Relaxed point defects in NbBO4 (I41/amd)

Each is one defect in a periodic cell, named by the atoms that it adds and removes. Nearby atoms may have rearranged, and its site needn't be the most stable one. Unless it was free, the lattice is the bulk crystal's, which may come from another functional.

B in place of one O atom (B17Nb16O63, charge +2, atomic moments summing to 0.9 μB), loosely relaxed in r2SCAN:
96
Lattice="6.2382 -6.2382 5.4742 6.2382 6.2382 5.4742 -6.2382 -6.2382 5.4742" pbc="T T T"
O 1.089 -1.466 2.435
O -1.15 -1.166 2.469
Nb 3.202 1.557 3.422
B 0.09 -1.471 3.452
O 3.068 -2.679 3.819
O 3.114 -0.45 3.848
O -0.043 -2.625 4.296
O 0.101 -0.401 4.405
Nb 0.011 -4.677 4.773
B 3.112 -1.578 4.781
O -4.243 -4.745 5.246
O -1.994 -4.688 5.204
O 2.043 -4.749 5.239
O 4.272 -4.567 5.174
O 4.252 1.544 5.216
O 2.033 1.556 5.222
O 2.005 -1.592 5.739
O 4.231 -1.607 5.726
B 3.184 -4.624 6.101
Nb 6.248 -1.509 6.134
Nb 6.234 4.693 6.093
B -3.099 -4.69 6.164
Nb 0.003 -1.569 6.161
B 3.147 1.519 6.159
O -0.016 -5.79 6.562
O 0.024 -3.566 6.551
O 6.3 -3.596 6.566
O 6.262 0.466 6.571
O 6.216 2.699 6.601
O 3.513 -5.86 7.025
O -3.081 -5.789 7.122
O -3.088 -3.566 7.092
O 3.115 -3.617 7.12
O 3.14 0.416 7.102
O 3.127 2.623 7.123
B 4.961 -6.056 7.353
Nb 3.002 -7.915 7.521
Nb -3.126 -7.796 7.522
B 0.007 -4.679 7.501
Nb 3.126 -1.576 7.513
B 6.244 1.574 7.531
B 6.388 -4.374 7.645
O -1.131 -7.809 7.946
O 1.074 -7.768 7.936
O -1.104 -1.554 7.937
O 5.139 -1.576 7.916
O 7.357 -1.561 7.939
O 1.119 -1.545 7.945
O 5.204 -4.918 8.273
O 1.131 -4.725 8.446
O -1.085 -4.649 8.465
O 7.408 -4.622 8.478
O 5.136 1.539 8.476
O 7.363 1.565 8.477
B -0.035 -7.791 8.906
Nb 3.064 -4.66 8.927
B 0.006 -1.558 8.876
B 6.238 -1.56 8.876
Nb 3.13 1.515 8.913
Nb 9.371 1.552 8.876
O 3.138 -8.94 9.317
O 3.074 -6.708 9.277
O 3.142 -2.67 9.316
O 9.338 -2.684 9.299
O 3.142 -0.461 9.303
O 9.397 -0.455 9.326
O 0.019 -8.9 9.847
O -0.032 -6.671 9.839
O 0.017 -2.666 9.814
O 6.191 -2.717 9.8
O 6.233 -0.46 9.832
O -0.011 -0.421 9.846
Nb 0.014 -10.922 10.233
B 3.121 -7.801 10.248
Nb 6.297 -4.675 10.345
Nb 0.016 -4.648 10.268
B 3.125 -1.554 10.259
B 9.351 -1.587 10.259
O 2.017 -4.665 10.697
O 4.268 -4.698 10.651
O 2.016 -7.807 11.204
O 4.245 -7.769 11.187
O 10.443 -1.681 11.223
O 4.235 -1.563 11.206
O 8.213 -1.566 11.195
O 2.016 -1.523 11.198
B 3.149 -4.681 11.628
Nb 6.197 -1.547 11.617
O 6.261 -5.785 12.074
O 6.272 -3.558 12.065
O 3.139 -5.793 12.569
O 3.143 -3.567 12.562
Nb 3.127 -7.805 12.991
B 6.255 -4.674 13.018
O 5.137 -4.666 13.931
O 7.369 -4.683 13.95

B in place of one O atom (B17Nb16O63, charge +4, atomic moments summing to 0.7 μB), loosely relaxed in r2SCAN:
96
Lattice="6.2382 -6.2382 5.4742 6.2382 6.2382 5.4742 -6.2382 -6.2382 5.4742" pbc="T T T"
O 1.078 -1.47 2.417
Nb 3.193 1.56 3.409
B 0.135 -1.471 3.478
O 3.088 -2.682 3.821
O 3.108 -0.448 3.842
O -0.029 -2.623 4.295
O 0.111 -0.391 4.402
Nb 0.019 -4.674 4.77
B 3.117 -1.576 4.778
O -4.248 -4.751 5.235
O -1.995 -4.687 5.203
O 2.058 -4.728 5.237
O 4.304 -4.623 5.198
O 4.262 1.538 5.212
O 2.041 1.561 5.223
O 2.011 -1.593 5.738
O 4.242 -1.599 5.719
B 3.187 -4.594 6.091
Nb 6.254 -1.518 6.144
Nb 6.258 4.594 6.079
B -3.101 -4.689 6.163
Nb 0.004 -1.566 6.163
B 3.152 1.511 6.153
O 6.302 -3.627 6.548
O -0.002 -5.792 6.553
O 0.024 -3.564 6.552
O 6.257 0.453 6.576
O 6.197 2.682 6.605
O 3.467 -5.872 7.067
O -3.1 -5.793 7.117
O -3.095 -3.566 7.089
O 3.128 -3.618 7.13
O 3.147 0.417 7.099
O 3.168 2.624 7.114
Nb 2.976 -7.952 7.509
Nb -3.114 -7.803 7.53
B -0.004 -4.681 7.485
Nb 3.128 -1.563 7.496
B 6.248 1.545 7.544
B 4.77 -6.064 7.58
B 6.394 -4.298 7.683
O -1.126 -7.791 7.937
O 1.081 -7.769 7.925
O 5.092 -7.374 7.928
O 5.135 -1.592 7.915
O 7.355 -1.582 7.934
O -1.096 -1.544 7.942
O 1.129 -1.541 7.948
O 5.192 -4.905 8.257
O 1.13 -4.732 8.439
O -1.085 -4.665 8.456
O 7.395 -4.603 8.49
O 5.138 1.533 8.48
O 7.365 1.561 8.476
B -0.036 -7.782 8.89
B 0.013 -1.552 8.875
B 6.238 -1.564 8.872
Nb 3.152 1.505 8.917
Nb 9.371 1.543 8.875
Nb 3.005 -4.625 8.957
O 3.135 -8.922 9.311
O 3.076 -6.679 9.275
O 3.132 -2.682 9.32
O 9.367 -2.688 9.298
O 3.138 -0.465 9.303
O 9.39 -0.456 9.32
O 0.015 -8.891 9.828
O -0.009 -6.667 9.828
O 0.036 -2.692 9.797
O 6.177 -2.723 9.795
O 6.24 -0.461 9.825
O -0.003 -0.425 9.874
Nb 0.037 -10.888 10.174
B 9.365 -1.585 10.249
B 3.125 -7.784 10.253
Nb -0.017 -4.69 10.266
B 3.123 -1.554 10.259
Nb 6.304 -4.67 10.364
O 4.247 -4.692 10.637
O 1.989 -4.645 10.714
O 2.013 -7.798 11.2
O 4.25 -7.761 11.186
O 4.227 -1.561 11.202
O 8.222 -1.589 11.187
O 10.467 -1.642 11.22
O 2.006 -1.544 11.193
B 3.147 -4.677 11.635
Nb 6.192 -1.542 11.594
O 6.264 -5.78 12.073
O 6.269 -3.55 12.062
O 3.138 -5.788 12.568
O 3.144 -3.564 12.565
Nb 3.133 -7.8 12.989
B 6.26 -4.669 13.004
O 5.147 -4.662 13.924
O 7.387 -4.663 13.927

B in place of one O atom (B17Nb16O63, charge -2, atomic moments summing to 0.8 μB), loosely relaxed in r2SCAN:
96
Lattice="6.2382 -6.2382 5.4742 6.2382 6.2382 5.4742 -6.2382 -6.2382 5.4742" pbc="T T T"
O -1.132 -1.591 2.483
O 1.133 -1.591 2.484
B 0 -1.552 3.391
Nb 3.114 1.562 3.434
O 3.135 -2.683 3.849
O 3.112 -0.451 3.842
O 0 -0.425 4.336
O 0 -2.666 4.361
Nb 0 -4.675 4.791
B 3.123 -1.561 4.784
O -4.229 -4.676 5.224
O -2.006 -4.694 5.222
O 2.007 -4.694 5.222
O 4.231 -4.676 5.224
O 2.01 1.55 5.233
O 4.231 1.545 5.213
O 2.007 -1.563 5.721
O 4.226 -1.55 5.737
Nb 0 -1.556 6.132
Nb 6.237 4.646 6.093
B -3.126 -4.683 6.165
B 3.127 -4.683 6.164
Nb 6.238 -1.551 6.155
B 3.127 1.547 6.167
B 6.24 -5.853 6.64
O 0.001 -5.785 6.576
O 0.001 -3.565 6.572
O 6.24 -3.472 6.601
O 6.239 0.423 6.601
O 6.239 2.62 6.601
O -3.162 -5.786 7.116
O 3.163 -5.786 7.115
O -3.112 -3.565 7.104
O 3.113 -3.565 7.103
O 3.138 0.434 7.106
O 3.119 2.653 7.112
Nb -3.148 -7.809 7.52
Nb 3.15 -7.809 7.519
B 0.001 -4.677 7.529
Nb 3.123 -1.561 7.527
B 6.239 1.538 7.533
B 6.239 -4.546 7.586
O -1.115 -7.786 7.95
O -1.116 -1.58 7.905
O 1.117 -1.58 7.906
O 1.116 -7.785 7.95
O 5.121 -1.547 7.97
O 7.356 -1.546 7.97
O -1.119 -4.695 8.456
O 1.12 -4.695 8.457
O 5.111 -4.521 8.537
O 7.367 -4.52 8.538
O 5.123 1.546 8.489
O 7.353 1.546 8.489
B 0 -7.786 8.898
Nb 3.126 -4.677 8.906
B 0 -1.581 8.856
B 6.238 -1.545 8.905
Nb 3.107 1.552 8.901
Nb 9.369 1.551 8.9
O 3.105 -8.92 9.324
O 3.128 -6.69 9.317
O 3.116 -2.67 9.314
O 9.362 -2.669 9.315
O 3.116 -0.452 9.318
O 9.362 -0.451 9.318
O 0 -2.736 9.748
O 0 -8.876 9.844
O 0 -6.662 9.832
O 0.001 -0.486 9.756
O 6.238 -2.643 9.878
O 6.238 -0.433 9.854
Nb 0.001 -10.925 10.242
B 3.117 -7.799 10.259
Nb 0 -4.672 10.263
Nb 6.24 -4.653 10.287
B 3.127 -1.565 10.269
B 9.351 -1.565 10.269
O 2.008 -4.693 10.686
O 4.23 -4.688 10.707
O 2.013 -7.788 11.212
O 4.232 -7.801 11.196
O 2.036 -1.589 11.199
O 4.246 -1.553 11.213
O 8.231 -1.553 11.213
O 10.441 -1.588 11.199
B 3.112 -4.691 11.64
Nb 6.239 -1.548 11.651
O 6.239 -5.805 12.043
O 6.239 -3.569 12.067
O 3.1 -5.804 12.58
O 3.119 -3.586 12.585
Nb 3.117 -7.799 13.003
B 6.239 -4.697 13.003
O 5.108 -4.714 13.913
O 7.369 -4.713 13.913

B in place of one Nb atom (B17Nb15O64, charge -2), loosely relaxed in r2SCAN:
96
Lattice="6.2382 -6.2382 5.4742 6.2382 6.2382 5.4742 -6.2382 -6.2382 5.4742" pbc="T T T"
O -1.132 -1.598 2.485
O 1.097 -1.592 2.488
B -0.026 -1.587 3.435
Nb 3.084 1.544 3.424
O 3.097 -2.685 3.828
O 3.067 -0.449 3.832
O -0.049 -2.704 4.364
O -0.046 -0.468 4.375
Nb -0.005 -4.708 4.775
B 3.091 -1.571 4.82
O -4.223 -4.707 5.22
O -2.006 -4.676 5.202
O 1.991 -4.686 5.21
O 4.209 -4.699 5.228
O 4.24 1.512 5.218
O 2.005 1.567 5.224
O 1.933 -1.586 5.713
O 4.18 -1.554 5.7
B -3.124 -4.679 6.154
B 3.103 -4.69 6.162
Nb -0.009 -1.577 6.188
B 3.116 1.546 6.17
Nb 6.233 4.72 6.165
O 6.401 0.327 6.496
O 0.001 -5.803 6.575
O 6.226 -5.849 6.63
O -0.034 -3.587 6.574
O 6.246 -3.61 6.609
O 6.235 2.613 6.577
O -3.12 -5.796 7.104
O 3.102 -5.808 7.109
O -3.149 -3.569 7.108
O 3.088 -3.59 7.106
O 3.089 0.446 7.099
O 3.139 2.664 7.113
Nb -3.128 -7.809 7.539
Nb 3.106 -7.81 7.533
B -0.013 -4.69 7.51
B 6.229 -4.674 7.514
Nb 3.293 -1.569 7.455
B 6.29 1.507 7.519
O 1.109 -7.792 7.935
O 1.116 -1.544 7.94
O -1.119 -7.74 7.975
O -1.122 -1.539 7.953
O 5.076 -1.567 8.058
O 7.433 -1.582 8.08
O 5.146 1.449 8.421
O -1.128 -4.706 8.465
O 1.09 -4.671 8.467
O 5.112 -4.693 8.493
O 7.341 -4.706 8.5
O 7.368 1.528 8.466
B 6.238 -1.589 8.847
B 0.007 -7.867 8.915
Nb 3.12 -4.65 8.888
B 0.012 -1.49 8.877
Nb 3.087 1.515 8.893
Nb 9.39 1.549 8.907
O 3.047 -8.907 9.341
O 3.113 -6.678 9.31
O 3.091 -2.696 9.337
O 3.099 -0.445 9.334
O 9.419 -2.705 9.354
O 9.396 -0.457 9.354
O 0.003 -8.998 9.708
O -0.007 -2.648 9.838
O 0.113 -6.709 9.892
O 6.23 -2.704 9.862
O 6.247 -0.465 9.862
O 0.002 -0.419 9.868
Nb -0.035 -4.58 10.223
Nb -0.007 -10.775 10.347
B 3.094 -7.771 10.255
Nb 6.225 -4.692 10.28
B 3.104 -1.567 10.251
B 9.377 -1.578 10.281
O 1.995 -4.693 10.671
O 4.22 -4.689 10.697
B 0.717 -6.881 11.134
O 4.134 -7.816 11.235
O 1.865 -7.628 11.198
O 2.001 -1.579 11.224
O 4.226 -1.565 11.215
O 8.248 -1.584 11.211
O 10.473 -1.584 11.236
B 3.112 -4.686 11.638
Nb 6.232 -1.573 11.628
O 6.222 -5.791 12.05
O 6.226 -3.568 12.082
O 3.104 -5.794 12.591
O 3.114 -3.571 12.574
B 6.234 -4.701 13.028
Nb 3.015 -7.805 13.059
O 5.106 -4.714 13.942
O 7.363 -4.715 13.941

B in place of one Nb atom (B17Nb15O64, charge -1, atomic moments summing to 0.9 μB), loosely relaxed in r2SCAN:
96
Lattice="6.2382 -6.2382 5.4742 6.2382 6.2382 5.4742 -6.2382 -6.2382 5.4742" pbc="T T T"
O -1.127 -1.593 2.479
O 1.104 -1.588 2.485
B -0.022 -1.584 3.426
Nb 3.087 1.541 3.423
O 3.113 -2.682 3.844
O 3.088 -0.455 3.85
O -0.05 -2.698 4.363
O -0.046 -0.472 4.375
Nb -0.006 -4.701 4.771
B 3.103 -1.573 4.826
O -4.216 -4.734 5.21
O -2.005 -4.679 5.199
O 1.988 -4.691 5.207
O 4.206 -4.707 5.226
O 4.24 1.518 5.218
O 2.005 1.566 5.221
O 1.926 -1.586 5.721
O 4.166 -1.556 5.761
B -3.124 -4.687 6.154
B 3.099 -4.696 6.159
Nb -0.055 -1.576 6.168
B 3.115 1.549 6.166
Nb 6.241 4.721 6.163
O 6.406 0.336 6.495
O 0 -5.798 6.572
O 6.23 -5.842 6.625
O -0.031 -3.579 6.571
O 6.229 -3.606 6.615
O 6.24 2.621 6.571
O -3.113 -5.798 7.11
O 3.102 -5.807 7.109
O -3.156 -3.569 7.101
O 3.079 -3.593 7.105
O 3.081 0.449 7.1
O 3.138 2.665 7.11
Nb 3.138 -1.572 7.44
Nb -3.122 -7.809 7.545
Nb 3.11 -7.809 7.529
B -0.012 -4.687 7.511
B 6.225 -4.675 7.52
B 6.292 1.521 7.517
O 1.115 -7.794 7.94
O -1.137 -1.541 7.949
O 1.096 -1.543 7.934
O -1.112 -7.742 7.98
O 7.41 -1.585 8.068
O 5.105 -1.549 8.07
O 5.148 1.458 8.419
O -1.126 -4.698 8.466
O 1.091 -4.665 8.466
O 5.111 -4.697 8.498
O 7.341 -4.71 8.503
O 7.366 1.535 8.469
B 0.012 -7.867 8.92
Nb 3.122 -4.666 8.889
B 6.293 -1.592 8.9
B -0.013 -1.49 8.887
Nb 3.094 1.537 8.889
Nb 9.391 1.55 8.906
O 3.049 -8.907 9.341
O 3.114 -6.681 9.309
O 3.118 -2.687 9.309
O 9.405 -2.703 9.344
O 3.177 -0.474 9.294
O 9.38 -0.461 9.343
O 0.006 -9.002 9.711
O -0.012 -2.642 9.834
O 0.111 -6.709 9.891
O 6.244 -2.702 9.875
O 6.241 -0.473 9.868
O -0.007 -0.421 9.865
B 3.083 -7.771 10.249
Nb -0.034 -4.585 10.221
Nb -0.01 -10.78 10.341
Nb 6.227 -4.696 10.283
B 3.131 -1.579 10.252
B 9.374 -1.579 10.278
O 2 -4.677 10.665
O 4.221 -4.683 10.697
B 0.722 -6.868 11.13
O 4.127 -7.818 11.232
O 1.866 -7.625 11.202
O 2.015 -1.569 11.204
O 4.234 -1.579 11.224
O 8.248 -1.579 11.212
O 10.472 -1.582 11.229
B 3.112 -4.68 11.638
Nb 6.235 -1.578 11.653
O 6.224 -5.802 12.051
O 6.231 -3.578 12.085
O 3.102 -5.793 12.589
O 3.111 -3.569 12.58
Nb 3.023 -7.804 13.047
B 6.236 -4.706 13.03
O 5.109 -4.718 13.944
O 7.368 -4.728 13.943
